Relaxed structures: Fd-3m Si(110) on I41/amd HfSiO4(110)

4 cells of Si(110) on 3 of HfSiO4(110), with [001] along [1-1-1]; the film is strained by +4.6% and −4.9% in the plane and +0.1% along its normal. The learned potential PET-MAD placed the film on the substrate, for up to three pairs of terminations. DFT then relaxed up to 6 Å on each side of the interface, with the rest of the substrate held and the rest of the film rigid, and the same atoms of each slab alone.

The interface (H8Hf24O96Si120), relaxed in r2SCAN+rVV10:
248
Lattice="5.5123 0 0 -1.3502 15.0457 0 0 0 56" pbc="T T F"
O 4.587 3.926 7.048
O 2.3 8.941 7.048
O 0.012 13.956 7.048
O 4.168 1.078 7.064
O 1.88 6.093 7.064
O -0.407 11.109 7.064
Si 4.37 2.507 7.845
Si 2.082 7.522 7.845
Si -0.205 12.537 7.845
Hf 0.467 5.013 8.107
Hf 3.692 10.029 8.107
Hf 1.404 15.044 8.107
O 3.02 2.213 8.798
O 0.192 2.815 8.816
O 0.732 7.228 8.798
O 3.417 7.83 8.816
O 3.957 12.243 8.798
O 1.129 12.845 8.816
O 1.317 0.427 9.492
O 1.898 4.593 9.502
O 4.542 5.442 9.492
O -0.39 9.609 9.502
O 2.255 10.457 9.492
O 2.835 14.624 9.502
Si 5.511 0.001 10.346
Hf 1.612 2.509 10.314
Si 3.224 5.016 10.346
Hf -0.676 7.524 10.314
Si 0.936 10.031 10.346
Hf 2.549 12.539 10.314
O 5.381 1.361 11.203
O 3.36 3.653 11.198
O 3.093 6.377 11.203
O 1.073 8.668 11.198
O 0.806 11.392 11.203
O -1.215 13.683 11.198
O 2.62 1.363 11.791
O 0.606 3.651 11.794
O 0.333 6.379 11.791
O 3.83 8.666 11.794
O 3.558 11.394 11.791
O 1.543 13.681 11.794
Si 2.756 0 12.656
Hf 4.368 2.508 12.656
Si 0.469 5.015 12.656
Hf 2.081 7.523 12.656
Si 3.693 10.03 12.656
Hf -0.207 12.538 12.656
O 4.06 0.442 13.514
O 4.677 4.574 13.514
O 1.773 5.457 13.514
O 2.389 9.589 13.514
O -0.515 10.472 13.514
O 0.102 14.604 13.514
O 0.308 2.066 14.116
O 2.916 2.949 14.116
O 3.533 7.081 14.116
O 0.629 7.965 14.116
O 1.246 12.096 14.116
O 3.854 12.98 14.116
Hf 0 0 14.974
Si 1.612 2.508 14.974
Hf 3.225 5.015 14.974
Si -0.675 7.523 14.974
Hf 0.937 10.03 14.974
Si 2.55 12.538 14.974
O 1.752 1.138 15.832
O 1.473 3.877 15.832
O -0.536 6.153 15.832
O 4.698 8.893 15.832
O 2.689 11.168 15.832
O 2.41 13.908 15.832
O 4.508 1.138 16.434
O 4.229 3.877 16.434
O 2.22 6.153 16.434
O 1.942 8.893 16.434
O -0.067 11.168 16.434
O -0.346 13.908 16.434
Hf 2.756 0 17.292
Si 4.368 2.508 17.292
Hf 0.469 5.015 17.292
Si 2.081 7.523 17.292
Hf 3.693 10.03 17.292
Si -0.207 12.538 17.292
O 3.064 2.066 18.15
O 0.16 2.949 18.15
O 0.777 7.081 18.15
O 3.385 7.965 18.15
O 4.002 12.096 18.15
O 1.097 12.98 18.15
O 1.304 0.442 18.753
O 1.921 4.574 18.753
O 4.529 5.457 18.753
O -0.367 9.589 18.753
O 2.241 10.472 18.753
O 2.858 14.604 18.753
Si 0 0 19.611
Hf 1.612 2.508 19.611
Si 3.225 5.015 19.611
Hf -0.675 7.523 19.611
Si 0.937 10.03 19.611
Hf 2.55 12.538 19.611
O 5.372 1.381 20.443
O 3.386 3.656 20.483
O 3.078 6.381 20.48
O 1.069 8.667 20.48
O 0.788 11.395 20.469
O -1.218 13.681 20.469
O 2.59 1.372 21.089
O 0.628 3.658 21.074
O 0.337 6.382 21.071
O 3.807 8.658 21.07
O 3.543 11.377 21.055
O 1.536 13.689 21.079
Hf 4.425 2.473 21.939
Si 0.49 5.019 21.921
Hf 2.062 7.541 21.933
Si 3.693 10.031 21.927
Si 2.737 0.001 21.959
Hf -0.233 12.552 21.956
O 4.093 0.474 22.74
O 4.74 4.59 22.833
O 1.77 5.479 22.81
O 2.43 9.575 22.849
O -0.509 10.442 22.776
O 0.081 14.582 22.826
O 0.424 2.087 23.413
O 2.987 2.975 23.363
O 3.515 7.106 23.402
O 0.552 7.967 23.387
O 1.234 12.07 23.366
O 3.803 12.841 23.391
Hf 3.253 5.039 24.135
Hf 0.927 10.04 24.193
Si 1.749 2.438 24.285
Si 4.774 7.597 24.31
Si 2.464 12.649 24.305
Hf 4.094 15.018 24.332
O 2.358 14.103 24.95
O 2.032 1.074 25.109
O 4.65 9.011 25.148
O 1.82 3.856 25.178
O 4.793 6.186 25.188
O 2.282 11.378 25.386
Si 1.638 7.801 26.443
Si -0.529 13.403 26.445
Si 5.284 1.965 26.601
Si 0.969 11.551 26.654
Si 1.653 0.512 26.783
Si 1.101 3.896 26.798
Si 0.12 6.024 26.77
Si -0.085 9.396 26.776
Si 3.526 13.507 28.357
Si 3.233 0.242 28.499
Si 2.793 4.012 28.475
Si 4.073 5.967 28.508
Si 3.856 9.741 28.521
Si 2.615 7.794 28.551
Si 2.304 11.527 28.569
Si 4.326 2.235 28.663
Si 1.844 0.28 30.412
Si 0.318 2.129 30.445
Si 1.504 4.1 30.438
Si -0.052 5.894 30.418
Si 1.19 7.847 30.418
Si -0.323 9.668 30.449
Si 0.86 11.641 30.428
Si -0.755 13.401 30.386
Si 3.226 0.257 32.34
Si 4.448 2.205 32.34
Si 2.888 4.018 32.34
Si 4.11 5.966 32.34
Si 2.55 7.78 32.34
Si 3.773 9.728 32.34
Si 2.213 11.541 32.34
Si 3.435 13.489 32.34
Si 1.861 0.324 34.262
Si 0.301 2.138 34.261
Si 1.523 4.085 34.262
Si -0.037 5.899 34.261
Si 1.186 7.847 34.262
Si -0.374 9.66 34.261
Si 0.848 11.608 34.262
Si -0.712 13.422 34.261
Si 3.226 0.257 36.182
Si 4.448 2.205 36.183
Si 2.888 4.018 36.182
Si 4.11 5.966 36.183
Si 2.55 7.78 36.182
Si 3.773 9.728 36.183
Si 2.213 11.541 36.182
Si 3.435 13.489 36.183
Si 1.861 0.324 38.104
Si 0.301 2.138 38.103
Si 1.523 4.085 38.104
Si -0.037 5.899 38.103
Si 1.186 7.847 38.104
Si -0.374 9.66 38.103
Si 0.848 11.608 38.104
Si -0.712 13.422 38.103
Si 3.226 0.257 40.025
Si 4.448 2.205 40.025
Si 2.888 4.018 40.025
Si 4.11 5.966 40.025
Si 2.55 7.78 40.025
Si 3.773 9.728 40.025
Si 2.213 11.541 40.025
Si 3.435 13.489 40.025
Si 1.861 0.324 41.946
Si 0.301 2.138 41.946
Si 1.523 4.085 41.946
Si -0.037 5.899 41.946
Si 1.186 7.847 41.946
Si -0.374 9.66 41.946
Si 0.848 11.608 41.946
Si -0.712 13.422 41.946
Si 3.228 0.261 43.86
Si 4.447 2.209 43.861
Si 2.89 4.022 43.86
Si 4.109 5.97 43.861
Si 2.553 7.783 43.86
Si 3.772 9.732 43.861
Si 2.215 11.545 43.86
Si 3.434 13.493 43.861
Si 1.859 0.333 45.774
Si 0.304 2.142 45.774
Si 1.521 4.095 45.774
Si -0.034 5.904 45.774
Si 1.184 7.856 45.774
Si -0.371 9.665 45.774
Si 0.846 11.617 45.774
Si -0.709 13.426 45.774
Si 3.242 0.25 47.668
Si 4.431 2.228 47.668
Si 2.905 4.012 47.668
Si 4.093 5.989 47.668
Si 2.567 7.773 47.668
Si 3.756 9.75 47.668
Si 2.23 11.534 47.668
Si 3.418 13.512 47.668
H 2.387 0.12 48.886
H 5.287 2.363 48.887
H 2.049 3.881 48.886
H 4.949 6.124 48.887
H 1.712 7.643 48.886
H 4.611 9.886 48.887
H 1.374 11.404 48.886
H 4.274 13.647 48.887

The strained slab of Fd-3m Si(110) alone (H8Si96), relaxed in r2SCAN+rVV10:
104
Lattice="5.5123 0 0 -1.3502 15.0457 0 0 0 35.84" pbc="T T F"
Si 0.084 1.909 6.65
Si -0.254 5.67 6.649
Si -0.592 9.431 6.65
Si -0.928 13.193 6.651
Si 1.389 0.09 7.394
Si 1.051 3.851 7.394
Si 0.713 7.612 7.394
Si 0.375 11.372 7.396
Si 4.454 2.261 8.743
Si 4.116 6.022 8.743
Si 3.778 9.783 8.743
Si 3.441 13.545 8.744
Si 3.223 0.276 8.812
Si 2.885 4.037 8.812
Si 2.546 7.798 8.812
Si 2.209 11.56 8.813
Si 1.831 0.342 10.737
Si 0.257 2.145 10.715
Si 1.493 4.102 10.737
Si -0.081 5.905 10.715
Si 1.155 7.863 10.737
Si -0.418 9.668 10.715
Si 0.817 11.626 10.737
Si -0.755 13.431 10.715
Si 3.2 0.267 12.656
Si 4.423 2.214 12.657
Si 2.863 4.028 12.656
Si 4.085 5.976 12.657
Si 2.525 7.789 12.656
Si 3.748 9.737 12.657
Si 2.188 11.551 12.656
Si 3.41 13.499 12.657
Si 1.835 0.334 14.578
Si 0.275 2.147 14.578
Si 1.498 4.095 14.578
Si -0.062 5.909 14.578
Si 1.16 7.857 14.578
Si -0.4 9.67 14.578
Si 0.823 11.618 14.578
Si -0.737 13.432 14.578
Si 3.2 0.267 16.499
Si 4.423 2.214 16.499
Si 2.863 4.028 16.499
Si 4.085 5.976 16.499
Si 2.525 7.789 16.499
Si 3.748 9.737 16.499
Si 2.188 11.551 16.499
Si 3.41 13.499 16.499
Si 1.835 0.334 18.42
Si 0.275 2.147 18.42
Si 1.498 4.095 18.42
Si -0.062 5.909 18.42
Si 1.16 7.857 18.42
Si -0.4 9.67 18.42
Si 0.823 11.618 18.42
Si -0.737 13.432 18.42
Si 3.2 0.267 20.341
Si 4.423 2.214 20.342
Si 2.863 4.028 20.341
Si 4.085 5.976 20.342
Si 2.525 7.789 20.341
Si 3.748 9.737 20.342
Si 2.188 11.551 20.341
Si 3.41 13.499 20.342
Si 1.835 0.334 22.263
Si 0.275 2.147 22.262
Si 1.498 4.095 22.263
Si -0.062 5.909 22.262
Si 1.16 7.857 22.263
Si -0.4 9.67 22.262
Si 0.823 11.618 22.263
Si -0.737 13.432 22.262
Si 3.203 0.27 24.176
Si 4.422 2.219 24.177
Si 2.865 4.032 24.176
Si 4.084 5.98 24.177
Si 2.527 7.793 24.176
Si 3.747 9.741 24.177
Si 2.19 11.555 24.176
Si 3.409 13.503 24.177
Si 1.834 0.343 26.091
Si 0.279 2.152 26.091
Si 1.496 4.104 26.091
Si -0.059 5.913 26.091
Si 1.159 7.866 26.091
Si -0.397 9.675 26.091
Si 0.821 11.627 26.091
Si -0.734 13.436 26.091
Si 3.217 0.26 27.985
Si 4.406 2.237 27.985
Si 2.88 4.021 27.985
Si 4.068 5.999 27.985
Si 2.542 7.783 27.985
Si 3.73 9.76 27.985
Si 2.204 11.544 27.985
Si 3.393 13.521 27.985
H 2.362 0.13 29.203
H 5.261 2.373 29.203
H 2.024 3.891 29.203
H 4.924 6.134 29.203
H 1.686 7.652 29.203
H 4.586 9.896 29.203
H 1.349 11.414 29.203
H 4.249 13.657 29.203
